Relaxed point defects in Ti2N (P42/mnm)

Each is one defect in a periodic cell, named by the atoms that it adds and removes. Nearby atoms may have rearranged, and its site needn't be the most stable one. Unless it was free, the lattice is the bulk crystal's, which may come from another functional.

One interstitial He atom (HeN4Ti8), relaxed in r2SCAN with the lattice free:
13
Lattice="4.9606 0 3.0538 0 4.9606 3.0538 -4.9606 0 3.0538" pbc="T T T"
Ti -1.08 0.923 1.562
Ti -3.403 1.401 3.019
Ti 1.493 1.45 3.075
Ti -1.03 0.988 4.559
N -2.515 2.466 4.577
N 2.515 2.495 4.577
Ti 1.03 3.973 4.559
N -0.015 0.035 6.111
Ti 3.468 3.51 6.129
Ti -1.557 3.56 6.072
N 0.015 4.926 6.111
He 0 2.48 6.871
Ti 1.08 4.038 7.67
